Relaxed structures from a DFT study of interstitial H in amorphous InGaZnO4 of low density (5.53 g/cm³)

They can include metastable forms and reference structures, such as a clean host or a free molecule. Learned potentials proposed many of the starting structures, and made any amorphous part.

A periodic cell (Ga24HIn24O96Zn24, charge +1), relaxed in HSE06:
169
Lattice="13.0894 0 0 0 13.0894 0 0 0 13.0894" pbc="T T T"
Ga 3.991 0.829 0.148
O 7.685 2.195 0.115
Ga 9.45 2.463 0.051
Zn 3.713 4.148 0.248
O 9.779 6.892 0.238
O 8.05 9.501 0.151
O 9.644 4.307 0.255
In 9.747 10.782 0.316
In 0.9 13.068 0.319
O 11.655 11.996 0.354
In 12.968 10.202 0.519
O 4.692 2.443 0.639
O 1.826 3.427 0.562
Zn 11.49 7.528 0.836
O 4.294 10.437 0.849
O 13.085 6.163 0.972
O 5.356 7.959 1.036
Zn 5.767 11.686 1.042
O 2.847 0.039 1.34
Ga 6.409 2.101 1.317
O 1.463 8.894 1.337
Zn 2.566 10.849 1.391
O 10.432 1.842 1.468
O 11.231 9.436 1.504
Zn 7.261 8.555 1.558
O 0.088 1.097 1.8
O 4.189 5.242 1.942
In 9.289 5.655 1.931
O 9.257 12.024 1.944
O 6.093 0.363 2.023
O 0.812 11.436 2.014
Ga 1.101 2.6 2.08
Ga 5.579 6.441 2.083
O 7.423 6.595 2.099
In 11.13 0.013 2.208
O 6.565 10.422 2.373
Zn 4.75 9.316 2.463
O 12.771 3.684 2.656
Ga 11.077 2.881 2.844
O 6.092 3.163 2.834
O 11.033 6.79 2.9
Zn 4.102 3.469 2.952
In 12.926 5.71 3.012
Ga 8.065 11.249 3.067
O 2.53 2.333 3.2
Zn 2.728 0.414 3.33
O 9.901 4.195 3.32
Zn 1.625 8.646 3.254
O 3.126 9.88 3.361
In 11.127 9.698 3.554
O 9.025 9.81 3.642
O 1.502 6.764 3.707
O 4.898 7.379 3.661
O 11.649 11.712 3.717
Ga 5.879 0.174 3.792
Zn 3.307 6.174 3.839
Ga 0.365 11.47 3.764
O 11.202 1.393 3.941
O 4.264 12.697 4.344
O 0.262 9.671 4.391
O 7.371 12.324 4.449
Ga 6.612 3.201 4.569
O 3.709 4.404 4.672
O 1.645 12.364 4.667
Ga 10.937 6.739 4.804
O 8.257 2.492 4.989
O 7.475 7.738 5.009
O 5.878 1.551 5.125
O 12.435 5.724 5.124
In 3.504 10.851 5.12
Ga 5.699 8.102 5.186
O 10.655 8.512 5.24
Ga 8.81 8.927 5.241
O 9.431 6.006 5.445
O 5.367 9.883 5.438
In 9.49 4.01 5.506
O 6.402 4.745 5.474
Ga 11.325 1.281 5.75
Zn 1.19 6.385 5.84
In 8.007 0.68 5.912
Zn 2.638 3.404 6.006
Ga 4.651 5.333 6.071
O 3.128 6.616 6.067
O 11.12 3.084 6.201
Zn 6.739 10.943 6.241
Ga 0.689 9.634 6.274
O 9.915 0.334 6.486
In 4.533 0.742 6.52
O 2.685 1.594 6.491
O 2.5 9.666 6.543
In 7.606 6.211 6.553
O 8.333 10.019 6.589
O 5.562 6.93 6.674
In 1.375 12.987 6.701
O 12.808 1.091 6.765
O 0.284 7.925 6.76
O 3.431 12.108 6.939
O 1.286 4.564 6.975
O 13.039 11.156 7.017
O 6.499 12.73 7.042
In 12.425 4.135 7.301
O 4.151 4.19 7.395
O 8.625 4.507 7.57
Zn 3.813 7.58 7.616
O 8.494 7.325 8.047
O 11.564 5.882 8.065
Ga 12.205 7.596 8.065
Zn 8.918 9.208 8.26
Zn 9.603 0.246 8.434
In 3.354 10.657 8.384
Zn 2.544 4.712 8.506
O 11.053 8.969 8.534
O 4.715 9.117 8.466
In 11.544 11.14 8.48
O 5.003 1.365 8.598
O 8.057 1.434 8.577
O 9.434 11.301 8.742
Ga 6.566 0.384 8.797
Zn 12.767 1.24 8.782
O 1.34 0.15 8.9
In 9.649 5.895 8.905
Zn 4.895 3.402 9.021
O 12.24 3.062 9.131
Zn 8.08 3.357 9.088
O 2.842 6.581 9.212
O 11.296 0.093 9.294
O 1.753 10.047 9.457
In 3.026 1.159 9.624
O 3.025 3.204 9.666
O 0.02 7.531 9.735
O 6.453 4.112 9.83
Zn 1.867 8.244 9.922
Ga 5.815 8.768 9.903
O 7.644 9.157 10.023
O 3.621 12.179 9.989
O 6.625 12.15 10.03
O 9.605 4.252 10.309
O 5.361 7.058 10.411
O 12.256 10.86 10.43
In 8.429 11.083 10.543
Ga 11.213 3.293 10.636
Zn 13.064 5.872 10.619
In 1.111 11.71 10.552
O 10.223 6.913 10.703
In 11.595 8.818 10.685
Ga 6.205 5.494 11.007
Ga 3.506 6.375 10.987
Ga 5.079 11.756 11.03
O 5.24 9.948 11.211
O 0.175 0.355 11.485
O 9.939 9.684 11.508
In 11.23 12.975 11.46
O 12.131 4.578 11.598
O 10.531 1.943 11.672
O 1.659 5.78 11.707
O 7.78 6.125 11.676
O 2.956 8.035 11.73
O 2.824 1.248 11.808
In 8.584 8.092 11.787
O 4.545 5.127 11.877
Ga 9.596 5.489 11.927
O 9.308 12.288 11.915
H 2.4 2.1 11.998
O 12.658 8.429 12.434
O 5.231 12.75 12.547
O 1.454 11.188 12.556
Zn 4.41 8.98 12.68
Zn 0.467 4.54 12.93
In 1.368 7.431 13.028

A periodic cell (Ga24HIn24O96Zn24, charge +1), relaxed in r2SCAN:
169
Lattice="13.0894 0 0 0 13.0894 0 0 0 13.0894" pbc="T T T"
In 1.12 0.297 0.031
Ga 4.024 0.833 0.123
O 7.643 2.201 0.1
Ga 9.409 2.453 0.132
O 8.02 9.494 0.124
Zn 3.666 4.128 0.195
O 9.844 6.903 0.208
O 9.628 4.298 0.305
In 9.714 10.784 0.341
O 11.596 12.025 0.319
In 12.993 10.369 0.544
O 1.766 3.662 0.608
O 4.68 2.463 0.668
O 0.016 6.209 0.833
Zn 11.485 7.649 0.831
O 4.259 10.438 0.821
O 5.337 7.966 0.99
Zn 5.763 11.683 1.069
Ga 6.403 2.101 1.341
O 1.496 9.022 1.334
O 2.937 0.056 1.417
Zn 2.592 11.058 1.433
O 0.095 1.202 1.547
O 11.245 9.51 1.516
O 10.343 1.855 1.593
Zn 7.233 8.601 1.566
O 4.196 5.246 1.888
In 9.286 5.689 1.913
Ga 1.069 2.685 2.04
Ga 5.578 6.444 2.03
O 9.289 12.047 1.98
O 6.132 0.363 2.063
O 7.421 6.643 2.073
O 0.808 11.532 2.073
In 11.236 0.053 2.182
Zn 4.704 9.321 2.441
O 6.561 10.435 2.379
O 12.714 3.74 2.604
O 6.093 3.179 2.844
O 11.04 6.827 2.842
Ga 11.045 2.931 2.915
Zn 4.098 3.469 2.881
In 12.96 5.763 2.917
Ga 8.063 11.295 3.084
O 2.478 2.393 3.194
Zn 1.646 8.723 3.243
Zn 2.724 0.471 3.368
O 9.888 4.275 3.386
O 3.134 9.963 3.376
O 1.54 6.823 3.567
O 4.895 7.419 3.601
O 9.007 9.824 3.632
In 11.123 9.782 3.563
Ga 5.889 0.204 3.834
Zn 3.309 6.184 3.782
Ga 0.388 11.501 3.822
O 11.665 11.782 3.767
O 11.381 1.453 3.986
O 0.305 9.695 4.443
O 4.264 12.753 4.394
O 7.371 12.331 4.501
Ga 6.633 3.22 4.573
O 3.751 4.422 4.614
O 1.643 12.43 4.727
Ga 10.98 6.781 4.759
O 8.295 2.511 4.973
O 12.493 5.782 5.019
O 7.516 7.701 4.959
Ga 5.744 8.128 5.104
O 5.908 1.583 5.183
O 10.689 8.555 5.22
Ga 8.831 8.92 5.225
In 3.516 10.885 5.16
O 6.431 4.788 5.448
O 5.395 9.9 5.398
In 9.47 4.082 5.542
O 9.571 6.095 5.644
Ga 11.33 1.306 5.808
Zn 1.147 6.336 5.8
Zn 2.652 3.41 5.878
In 7.986 0.737 5.987
Ga 4.657 5.358 6.037
O 3.07 6.583 6
Zn 6.763 10.958 6.221
O 11.008 3.077 6.335
Ga 0.733 9.612 6.318
O 2.679 1.63 6.418
O 9.931 0.282 6.461
In 4.511 0.754 6.557
In 7.587 6.25 6.575
O 5.524 6.982 6.602
O 2.57 9.566 6.59
O 8.317 9.97 6.596
O 0.31 7.89 6.797
In 1.339 13.085 6.753
O 12.819 1.315 6.907
O 1.293 4.512 6.919
O 0.003 11.166 7.041
O 3.394 12.105 6.959
O 6.444 12.707 7.065
In 12.563 3.749 7.409
O 4.189 4.182 7.355
Zn 3.724 7.786 7.378
O 8.562 4.5 7.563
O 8.481 7.298 8.113
Ga 12.234 7.513 8.098
O 11.776 5.689 8.303
Zn 8.939 9.175 8.261
Zn 9.585 0.197 8.406
Zn 2.581 4.764 8.396
O 4.773 9.126 8.409
In 3.415 10.681 8.441
O 8.023 1.389 8.49
O 11.065 8.906 8.505
In 11.539 11.11 8.459
O 4.962 1.363 8.672
O 9.426 11.249 8.733
Ga 6.518 0.347 8.821
O 1.432 0.133 8.922
In 9.685 5.827 8.868
Zn 4.871 3.403 9.01
Zn 8.066 3.309 9.064
O 2.926 6.619 9.106
Zn 12.878 1.149 9.231
O 11.254 0.076 9.279
O 12.389 3.024 9.387
O 1.807 9.963 9.474
O 2.981 3.282 9.67
O 6.451 4.047 9.831
O 0.014 7.481 9.795
Zn 1.84 8.134 9.807
In 3.03 1.197 9.858
Ga 5.838 8.755 9.855
O 7.65 9.125 10.027
O 3.631 12.14 10.037
O 6.597 12.09 10.03
O 9.565 4.159 10.245
Zn 12.801 5.596 10.225
O 5.473 7.022 10.396
O 12.269 10.84 10.41
In 1.146 11.655 10.513
In 8.413 11.041 10.551
Ga 11.117 3.211 10.705
O 10.252 6.889 10.656
In 11.608 8.788 10.691
H 1.922 4.374 10.847
Ga 3.71 6.381 10.801
Ga 6.3 5.415 11.036
Ga 5.075 11.707 11.09
O 1.49 5.208 11.156
O 5.151 9.871 11.182
O 0.08 0.417 11.259
O 9.945 9.664 11.514
In 11.164 12.911 11.459
O 11.826 4.678 11.659
O 7.866 6.045 11.696
O 2.896 7.794 11.748
O 10.488 1.884 11.77
O 4.55 5.084 11.812
In 8.589 8.042 11.786
O 2.752 1.105 11.923
Ga 9.795 5.463 11.94
O 9.226 12.28 11.929
O 12.68 8.555 12.467
O 1.458 11.355 12.551
O 5.312 12.738 12.574
Zn 4.36 8.945 12.681
Zn 0.333 4.554 12.814
In 1.34 7.537 13.066

A periodic cell (Ga24HIn24O96Zn24, charge +1), relaxed in HSE06:
169
Lattice="13.0894 0 0 0 13.0894 0 0 0 13.0894" pbc="T T T"
In 1.122 0.3 0.016
Ga 4.018 0.825 0.109
O 7.648 2.179 0.138
Ga 9.404 2.45 0.139
O 8.056 9.463 0.134
Zn 3.694 4.127 0.197
O 9.844 6.887 0.199
O 9.599 4.294 0.289
In 9.708 10.785 0.333
O 11.578 12.021 0.319
O 4.691 2.447 0.637
O 1.78 3.66 0.595
In 12.975 10.382 0.562
O 0.046 6.216 0.828
Zn 11.47 7.65 0.844
O 4.246 10.434 0.833
O 5.343 7.968 1.011
Zn 5.742 11.687 1.075
O 1.475 9.047 1.343
O 2.935 0.05 1.403
Ga 6.386 2.087 1.352
Zn 2.573 11.059 1.419
O 0.106 1.208 1.52
O 11.239 9.515 1.532
O 10.372 1.855 1.577
Zn 7.235 8.592 1.565
O 4.221 5.236 1.89
In 9.283 5.666 1.899
Ga 1.082 2.685 2.02
Ga 5.584 6.445 2.044
O 9.292 12.039 1.973
O 6.117 0.355 2.076
O 7.427 6.62 2.071
O 0.795 11.538 2.084
In 11.234 0.052 2.172
Zn 4.699 9.329 2.449
O 6.566 10.434 2.37
O 12.732 3.744 2.597
O 11.043 6.781 2.806
Ga 11.069 2.927 2.901
O 6.072 3.144 2.867
Zn 4.086 3.488 2.912
In 12.978 5.761 2.905
Ga 8.054 11.306 3.073
O 2.481 2.384 3.172
Zn 1.63 8.738 3.252
Zn 2.721 0.466 3.363
O 9.886 4.248 3.363
O 3.135 9.957 3.399
O 1.546 6.829 3.541
O 4.904 7.41 3.613
In 11.099 9.818 3.563
O 8.999 9.851 3.648
Ga 5.878 0.202 3.845
Zn 3.307 6.202 3.816
Ga 0.385 11.505 3.832
O 11.665 11.793 3.76
O 11.392 1.448 3.97
O 4.259 12.745 4.402
O 0.299 9.711 4.46
O 7.371 12.34 4.492
Ga 6.62 3.213 4.59
O 3.733 4.431 4.641
Ga 10.971 6.769 4.716
O 1.631 12.435 4.74
O 8.279 2.52 4.999
O 12.501 5.812 4.992
O 7.513 7.7 4.961
Ga 5.746 8.123 5.114
O 5.905 1.571 5.197
O 10.678 8.54 5.169
Ga 8.828 8.915 5.215
In 3.519 10.878 5.171
O 5.393 9.892 5.409
In 9.49 4.066 5.524
O 6.415 4.775 5.469
O 9.556 6.073 5.582
Ga 11.351 1.315 5.791
Zn 1.137 6.347 5.819
Zn 2.655 3.42 5.942
In 7.987 0.731 5.97
O 3.068 6.596 6.009
Ga 4.651 5.363 6.053
Zn 6.767 10.948 6.229
O 11.072 3.105 6.268
Ga 0.73 9.621 6.327
O 2.693 1.621 6.428
O 9.929 0.328 6.45
In 4.515 0.739 6.562
In 7.599 6.232 6.551
O 5.532 6.977 6.604
O 2.564 9.582 6.604
O 8.318 9.949 6.593
In 1.348 0 6.759
O 0.304 7.904 6.815
O 12.816 1.288 6.913
O 1.276 4.52 6.96
O 3.399 12.1 6.959
O 13.084 11.16 7.063
O 6.465 12.708 7.061
In 12.549 3.766 7.434
O 4.17 4.201 7.372
Zn 3.736 7.793 7.391
O 8.597 4.497 7.547
O 8.489 7.272 8.086
Ga 12.23 7.521 8.11
O 11.766 5.701 8.31
Zn 8.94 9.152 8.253
Zn 9.596 0.202 8.389
Zn 2.578 4.773 8.433
O 4.776 9.147 8.421
In 3.415 10.693 8.448
O 8.031 1.39 8.5
O 11.057 8.9 8.512
In 11.533 11.1 8.466
O 4.975 1.355 8.659
O 9.433 11.25 8.712
Ga 6.532 0.349 8.815
O 1.437 0.122 8.932
In 9.681 5.826 8.869
Zn 8.065 3.315 9.048
Zn 4.868 3.389 9.01
O 2.93 6.636 9.132
Zn 12.863 1.129 9.215
O 11.245 0.056 9.297
O 12.349 3.002 9.373
O 1.844 9.979 9.517
O 2.985 3.255 9.673
O 6.45 4.068 9.809
O 0.006 7.497 9.805
Zn 1.833 8.145 9.835
In 3.037 1.18 9.853
Ga 5.847 8.772 9.858
O 7.661 9.127 10.019
O 6.63 12.1 10.03
O 3.682 12.155 10.009
O 9.562 4.168 10.241
Zn 12.768 5.618 10.242
O 5.478 7.044 10.403
O 12.275 10.813 10.391
In 8.437 11.037 10.523
In 1.116 11.652 10.518
O 10.256 6.884 10.65
Ga 11.104 3.214 10.708
In 11.606 8.791 10.699
H 1.896 4.364 10.824
Ga 3.726 6.409 10.813
Ga 6.302 5.427 11.017
O 1.458 5.19 11.127
Ga 5.105 11.716 11.076
O 5.177 9.882 11.192
O 0.063 0.4 11.262
O 9.944 9.659 11.505
In 11.151 12.932 11.47
O 11.815 4.668 11.662
O 7.866 6.06 11.675
O 10.47 1.888 11.766
O 4.559 5.097 11.799
O 2.89 7.787 11.777
In 8.605 8.04 11.782
O 2.747 1.08 11.909
Ga 9.783 5.461 11.932
O 9.234 12.257 11.914
O 12.666 8.571 12.481
O 1.426 11.361 12.552
O 5.307 12.732 12.57
Zn 4.38 8.953 12.688
Zn 0.353 4.568 12.803
In 1.327 7.574 13.082

A periodic cell (Ga24HIn24O96Zn24, charge +1), relaxed in r2SCAN:
169
Lattice="13.0894 0 0 0 13.0894 0 0 0 13.0894" pbc="T T T"
In 1.369 7.45 0.011
In 1.116 0.306 0.062
O 7.687 2.367 0.12
Ga 9.48 2.534 0.074
O 7.99 9.608 0.133
Ga 4.022 0.879 0.162
Zn 3.532 4.151 0.166
O 9.765 6.979 0.246
O 9.771 4.379 0.263
In 9.751 10.827 0.324
O 11.624 12.03 0.318
In 13.014 10.326 0.536
O 4.645 2.501 0.801
O 1.774 3.532 0.84
Zn 11.485 7.619 0.83
O 4.281 10.516 0.819
O 12.986 6.205 1.022
O 5.337 8.017 0.958
Zn 5.813 11.725 1.062
Ga 6.44 2.156 1.345
O 1.518 8.936 1.367
Zn 2.591 11.054 1.417
O 2.927 0.104 1.454
O 10.393 1.871 1.522
O 11.248 9.499 1.504
Zn 7.25 8.644 1.559
O 0.112 1.104 1.675
O 4.188 5.272 1.861
In 9.309 5.74 1.948
Ga 5.59 6.484 1.973
O 9.282 12.069 1.972
O 6.184 0.411 2.06
O 7.419 6.68 2.06
O 0.831 11.461 2.088
In 11.224 0.027 2.185
Ga 0.996 2.605 2.217
Zn 4.707 9.352 2.397
O 6.559 10.464 2.398
Zn 4.122 3.431 2.823
O 12.697 3.695 2.806
Ga 10.986 2.902 2.926
O 6.112 3.22 2.864
In 12.877 5.762 3.044
O 10.979 6.891 2.965
Ga 8.085 11.296 3.087
Zn 1.653 8.682 3.27
Zn 2.73 0.405 3.382
O 2.404 2.379 3.447
O 9.845 4.261 3.365
Zn 3.267 6.084 3.447
O 3.149 9.925 3.369
O 4.842 7.386 3.561
In 11.132 9.704 3.558
O 9.014 9.815 3.628
Ga 5.915 0.211 3.824
O 1.544 6.776 3.781
Ga 0.382 11.45 3.83
O 11.666 11.719 3.761
O 11.272 1.376 3.943
O 4.295 12.741 4.39
O 0.315 9.645 4.457
O 7.383 12.331 4.506
Ga 6.641 3.229 4.593
O 3.656 4.481 4.576
O 1.67 12.375 4.719
Ga 10.93 6.806 4.877
O 7.511 7.716 4.931
O 8.293 2.518 4.993
Ga 5.75 8.137 4.999
O 12.425 5.776 5.128
In 3.532 10.873 5.133
O 5.913 1.583 5.175
Ga 8.812 8.944 5.236
Zn 2.268 3.19 5.331
O 10.666 8.585 5.302
O 5.399 9.892 5.391
O 6.365 4.783 5.469
In 9.484 4.067 5.569
O 9.451 6.075 5.58
Ga 11.331 1.244 5.763
Zn 1.177 6.307 5.834
In 7.998 0.735 5.989
Ga 4.561 5.351 5.984
O 11.098 3.053 6.172
Zn 6.753 10.968 6.217
Ga 0.751 9.576 6.336
O 2.775 1.702 6.444
O 9.922 0.278 6.475
O 5.441 6.994 6.473
O 2.613 9.528 6.537
In 4.562 0.718 6.575
In 7.533 6.246 6.558
O 2.982 6.322 6.625
O 8.29 9.975 6.611
O 1.281 4.307 6.699
In 1.412 13.04 6.745
O 12.822 1.12 6.801
O 0.355 7.869 6.836
H 3.933 3.232 7.049
O 3.42 12.083 6.955
O 0.032 11.116 7.058
O 6.468 12.716 7.084
Zn 3.759 7.946 7.24
In 12.452 4.009 7.318
O 4.386 4.04 7.367
O 8.591 4.497 7.588
O 11.578 5.811 8.01
O 8.381 7.305 8.111
Ga 12.264 7.51 8.142
Zn 2.551 4.762 8.204
Zn 8.906 9.174 8.28
Zn 9.604 0.162 8.417
O 4.746 9.128 8.432
O 8.071 1.405 8.526
O 11.053 8.876 8.544
In 3.439 10.721 8.495
In 11.561 11.042 8.492
O 4.989 1.365 8.691
O 9.426 11.217 8.736
Ga 6.554 0.386 8.844
O 1.398 0.142 8.906
Zn 12.788 1.161 8.902
In 9.668 5.899 8.88
O 12.223 2.978 9.129
Zn 8.122 3.328 9.094
O 11.28 0.008 9.278
Zn 4.885 3.359 9.27
O 1.782 10.003 9.415
O 2.99 3.255 9.54
O 2.405 6.218 9.549
O 0.013 7.443 9.834
In 2.954 1.212 9.878
O 6.503 4.077 9.863
Zn 1.842 8.208 9.917
Ga 5.782 8.722 9.907
O 7.605 9.131 10.053
O 6.626 12.138 10.059
O 3.631 12.185 10.062
O 9.652 4.276 10.336
O 5.285 6.988 10.351
O 12.286 10.771 10.439
Zn 0.634 5.657 10.504
In 1.103 11.666 10.531
In 8.426 11.062 10.561
Ga 11.302 3.362 10.672
O 10.153 6.941 10.704
In 11.594 8.723 10.736
Ga 6.22 5.478 11.021
Ga 3.507 6.302 11.095
Ga 5.097 11.773 11.103
O 5.181 9.941 11.181
O 0.122 0.409 11.301
O 12.436 4.586 11.458
O 9.945 9.696 11.524
In 11.192 13.012 11.464
O 10.58 2.012 11.713
O 7.745 6.141 11.745
O 2.925 8.036 11.68
In 8.542 8.133 11.817
O 4.61 5.038 11.896
Ga 9.57 5.539 11.927
O 9.264 12.339 11.908
O 2.759 1.167 11.963
O 1.909 5.664 12.143
O 12.702 8.505 12.494
O 1.485 11.35 12.576
O 5.325 12.811 12.591
Zn 4.304 9.041 12.659
Zn 0.416 4.546 13.05

A periodic cell (Ga24HIn24O96Zn24, charge +1), relaxed in HSE06:
169
Lattice="13.0894 0 0 0 13.0894 0 0 0 13.0894" pbc="T T T"
In 1.348 7.475 0.01
In 1.115 0.299 0.059
Ga 9.473 2.531 0.077
O 8.025 9.582 0.136
Ga 4.012 0.874 0.157
O 7.69 2.341 0.154
Zn 3.561 4.149 0.178
O 9.738 4.375 0.249
O 9.761 6.962 0.233
In 9.747 10.828 0.315
O 11.608 12.023 0.32
In 12.998 10.329 0.552
O 4.65 2.489 0.79
O 1.79 3.541 0.841
O 4.27 10.514 0.827
Zn 11.467 7.616 0.851
O 12.998 6.218 1.027
O 5.338 8.02 0.973
Zn 5.791 11.73 1.069
Ga 6.428 2.141 1.359
O 1.503 8.947 1.366
Zn 2.573 11.049 1.401
O 2.923 0.102 1.452
O 10.416 1.871 1.505
Zn 7.245 8.637 1.549
O 11.246 9.503 1.529
O 0.122 1.111 1.656
O 4.206 5.269 1.875
In 9.297 5.714 1.93
Ga 5.595 6.489 1.982
O 9.29 12.061 1.965
O 6.17 0.403 2.075
O 7.421 6.66 2.052
O 0.82 11.461 2.093
In 11.224 0.031 2.175
Ga 1.004 2.609 2.203
Zn 4.699 9.359 2.401
O 6.564 10.464 2.388
Zn 4.117 3.441 2.848
O 12.701 3.7 2.784
Ga 10.995 2.903 2.912
O 6.095 3.185 2.89
O 10.961 6.829 2.924
In 12.886 5.759 3.033
Ga 8.075 11.311 3.075
O 9.823 4.23 3.349
Zn 1.638 8.693 3.271
Zn 2.728 0.406 3.387
O 2.396 2.381 3.448
O 3.147 9.92 3.389
Zn 3.278 6.092 3.461
O 4.856 7.386 3.568
In 11.11 9.759 3.564
O 9.009 9.855 3.651
Ga 5.905 0.212 3.838
O 1.546 6.777 3.763
Ga 0.388 11.455 3.835
O 11.676 11.744 3.758
O 11.272 1.382 3.932
O 4.292 12.731 4.396
O 0.309 9.662 4.467
O 7.383 12.343 4.496
Ga 6.627 3.221 4.617
O 3.651 4.487 4.592
O 1.665 12.377 4.731
Ga 10.911 6.791 4.826
O 7.519 7.712 4.933
O 8.273 2.522 5.031
Ga 5.762 8.131 5.005
O 12.426 5.803 5.096
In 3.537 10.869 5.141
O 5.904 1.573 5.191
O 10.658 8.568 5.245
Ga 8.812 8.944 5.23
Zn 2.267 3.19 5.346
O 5.4 9.883 5.395
O 6.355 4.774 5.489
In 9.498 4.049 5.561
O 9.452 6.049 5.556
Ga 11.342 1.252 5.749
Zn 1.173 6.32 5.832
In 8.001 0.721 5.975
Ga 4.557 5.359 5.998
O 11.132 3.067 6.148
Zn 6.756 10.953 6.232
Ga 0.749 9.584 6.339
O 2.783 1.689 6.439
O 9.922 0.308 6.466
In 7.548 6.231 6.543
O 5.454 6.993 6.473
O 2.608 9.543 6.542
In 4.564 0.711 6.588
O 2.988 6.336 6.619
O 8.29 9.953 6.614
O 1.265 4.315 6.718
O 12.821 1.094 6.795
O 0.355 7.88 6.846
In 1.42 13.041 6.752
O 3.423 12.083 6.956
H 3.932 3.234 7.052
O 0.024 11.107 7.077
O 6.488 12.714 7.08
Zn 3.769 7.965 7.231
In 12.446 4.011 7.339
O 4.367 4.044 7.372
O 8.614 4.494 7.581
O 11.588 5.811 8.022
O 8.389 7.277 8.095
Ga 12.266 7.512 8.146
Zn 2.553 4.758 8.216
Zn 8.91 9.148 8.276
Zn 9.621 0.168 8.406
O 4.745 9.152 8.441
O 8.084 1.405 8.542
O 11.049 8.865 8.542
In 3.446 10.742 8.507
In 11.555 11.029 8.495
O 5.014 1.36 8.67
O 9.437 11.219 8.72
Ga 6.575 0.384 8.837
O 1.401 0.135 8.916
Zn 12.775 1.146 8.888
In 9.677 5.894 8.874
O 12.202 2.965 9.123
Zn 8.118 3.335 9.088
Zn 4.896 3.337 9.258
O 11.281 13.08 9.296
O 3.002 3.221 9.541
O 1.816 10.031 9.45
O 2.404 6.217 9.557
O 0.012 7.457 9.838
In 2.953 1.196 9.885
O 6.498 4.092 9.861
Zn 1.832 8.231 9.946
Ga 5.783 8.736 9.907
O 7.61 9.133 10.048
O 3.69 12.212 10.034
O 6.662 12.149 10.063
O 9.661 4.288 10.334
O 5.275 7.008 10.356
O 12.291 10.733 10.414
Zn 0.631 5.673 10.515
In 8.45 11.057 10.537
In 1.064 11.662 10.537
Ga 11.302 3.366 10.674
O 10.148 6.941 10.693
In 11.587 8.715 10.74
Ga 6.208 5.495 11.009
Ga 3.494 6.317 11.102
Ga 5.129 11.787 11.093
O 5.199 9.956 11.184
O 0.103 0.385 11.315
O 12.456 4.563 11.453
O 9.945 9.694 11.514
In 11.177 13.035 11.476
O 10.568 2.018 11.709
O 7.736 6.156 11.726
O 2.92 8.046 11.693
In 8.555 8.133 11.807
O 4.604 5.06 11.893
Ga 9.549 5.541 11.917
O 9.272 12.32 11.895
O 2.747 1.144 11.961
O 1.893 5.703 12.147
O 12.682 8.519 12.504
O 1.455 11.351 12.576
O 5.316 12.812 12.591
Zn 4.318 9.05 12.656
Zn 0.432 4.565 13.055
